Relaxed structures from a DFT study of F in place of O at the 180° domain wall on (100) in tetragonal PbTiO3

They can include metastable forms and reference structures, such as a clean host or a free molecule. Learned potentials proposed many of the starting structures, and made any amorphous part.

The defect with the wall at one place (FO107Pb36Ti36, charge +1), relaxed in r2SCAN+rVV10:
180
Lattice="8.2658 0 0 0 7.8106 0 0.0004 0.0001 35.1343" pbc="T T T"
Pb 4.088 0.187 0.033
Pb 8.223 0.187 0.031
O 2.072 1.876 -0.002
O 6.205 1.876 -0.002
Pb 4.087 4.092 0.034
Pb 8.221 4.092 0.034
O 2.072 5.782 -0.002
O 6.205 5.782 -0.001
O 0.095 1.929 1.914
O 4.228 1.929 1.914
O 0.095 5.834 1.915
O 4.228 5.834 1.914
Ti 1.905 2.01 1.953
Ti 6.038 2.01 1.952
O 2.172 3.887 1.954
O 6.305 3.887 1.954
Ti 1.905 5.915 1.953
Ti 6.038 5.916 1.952
O 2.172 7.792 1.954
O 6.305 7.792 1.955
Pb 3.783 0.031 3.92
Pb 7.916 0.031 3.92
O 2.199 1.933 3.901
O 6.332 1.933 3.902
Pb 3.783 3.937 3.921
Pb 7.916 3.937 3.921
O 2.199 5.838 3.902
O 6.332 5.838 3.902
O 0.103 1.942 5.848
O 4.236 1.942 5.848
O 0.103 5.847 5.848
O 4.236 5.847 5.849
Ti 1.874 1.954 5.857
Ti 6.007 1.954 5.857
O 2.198 3.896 5.851
O 6.331 3.896 5.853
Ti 1.874 5.859 5.859
Ti 6.007 5.859 5.859
O 2.198 7.802 5.851
O 6.331 7.802 5.853
O 2.193 1.942 7.805
O 6.327 1.942 7.806
Pb 3.777 3.902 7.812
Pb 7.91 3.902 7.812
O 2.192 5.847 7.807
O 6.326 5.847 7.808
Pb 3.776 7.807 7.812
Pb 7.91 7.807 7.812
O 0.099 1.942 9.757
Ti 1.868 1.944 9.757
O 4.233 1.942 9.757
Ti 6.003 1.944 9.758
O 2.193 3.895 9.759
O 6.326 3.896 9.761
O 0.099 5.847 9.766
Ti 1.87 5.85 9.763
O 4.232 5.847 9.761
Ti 6.003 5.85 9.761
O 2.192 7.8 9.759
O 6.326 7.8 9.761
O 2.188 1.941 11.71
O 6.324 1.941 11.713
Pb 3.774 3.906 11.702
Pb 7.909 3.91 11.703
O 2.197 5.845 11.712
O 6.323 5.846 11.718
Pb 3.774 7.794 11.7
Pb 7.909 7.791 11.704
Ti 1.859 1.944 13.647
Ti 6.016 1.945 13.649
O 0.089 1.939 13.671
O 4.238 1.937 13.677
O 2.193 3.889 13.66
O 6.329 3.893 13.674
O 0.099 5.846 13.662
Ti 1.867 5.85 13.678
O 4.24 5.846 13.676
Ti 6.009 5.85 13.678
O 2.194 7.801 13.659
O 6.328 7.798 13.675
Pb 7.905 0.021 15.611
Pb 3.788 0.059 15.553
O 2.2 1.932 15.605
O 6.336 1.935 15.615
Pb 3.773 3.856 15.567
Pb 7.902 3.881 15.609
O 2.18 5.838 15.617
O 6.335 5.842 15.642
O 2.17 3.894 17.549
O 0.098 1.938 17.565
O 4.231 1.93 17.565
Ti 1.87 1.976 17.579
Ti 6.001 1.955 17.576
O 6.321 3.912 17.553
F 0.137 5.839 17.563
O 4.143 5.845 17.57
Ti 2.139 5.887 17.592
Ti 5.941 5.86 17.579
O 2.161 7.777 17.553
O 6.324 7.771 17.555
O 2.182 1.924 19.513
O 6.316 1.926 19.503
O 2.154 5.822 19.494
O 6.32 5.83 19.475
Pb 7.897 0.046 19.562
Pb 3.8 0.097 19.634
Pb 3.774 3.874 19.623
Pb 7.891 3.908 19.563
O 2.114 3.875 21.444
O 6.251 3.879 21.428
O 2.115 7.786 21.439
O 6.243 7.783 21.423
O 0.038 1.92 21.468
O 4.195 1.919 21.459
Ti 1.849 1.99 21.509
Ti 6.022 1.995 21.511
O 0.053 5.826 21.479
O 4.191 5.82 21.459
Ti 1.861 5.9 21.491
Ti 6.004 5.9 21.487
O 1.965 1.884 23.42
O 6.106 1.885 23.418
O 1.977 5.79 23.417
O 6.103 5.791 23.411
Pb 0.044 0.136 23.509
Pb 4.176 0.151 23.502
Pb 0.034 4.068 23.487
Pb 4.162 4.07 23.483
O 3.971 1.929 25.326
O 8.105 1.929 25.332
O 3.975 5.837 25.326
O 8.105 5.84 25.321
Ti 2.167 2.003 25.388
Ti 6.302 2.003 25.391
O 1.89 3.889 25.362
O 6.024 3.889 25.36
Ti 2.169 5.904 25.387
Ti 6.297 5.904 25.385
O 1.887 7.792 25.358
O 6.019 7.793 25.356
O 1.878 1.932 27.318
O 6.009 1.932 27.317
O 1.878 5.839 27.317
O 6.012 5.839 27.315
Pb 0.295 0.028 27.377
Pb 4.428 0.029 27.377
Pb 0.295 3.934 27.376
Pb 4.428 3.934 27.376
O 3.982 1.939 29.268
O 8.115 1.939 29.268
Ti 2.209 1.96 29.299
Ti 6.342 1.96 29.3
O 1.887 3.895 29.26
O 6.02 3.895 29.26
O 3.982 5.844 29.267
O 8.115 5.844 29.268
Ti 2.209 5.865 29.299
Ti 6.342 5.865 29.298
O 1.887 7.8 29.262
O 6.02 7.8 29.261
O 1.9 1.929 31.222
O 6.034 1.929 31.222
O 1.901 5.834 31.222
O 6.034 5.834 31.221
Pb 0.312 0.035 31.27
Pb 4.444 0.034 31.27
Pb 0.311 3.94 31.27
Pb 4.444 3.941 31.27
O 4.018 1.923 33.201
O 8.15 1.922 33.202
Ti 2.205 2.006 33.204
Ti 6.338 2.006 33.205
O 1.95 3.883 33.158
O 6.083 3.883 33.158
O 4.018 5.828 33.202
O 8.15 5.828 33.201
Ti 2.205 5.911 33.204
Ti 6.338 5.911 33.204
O 1.95 7.788 33.158
O 6.083 7.788 33.158
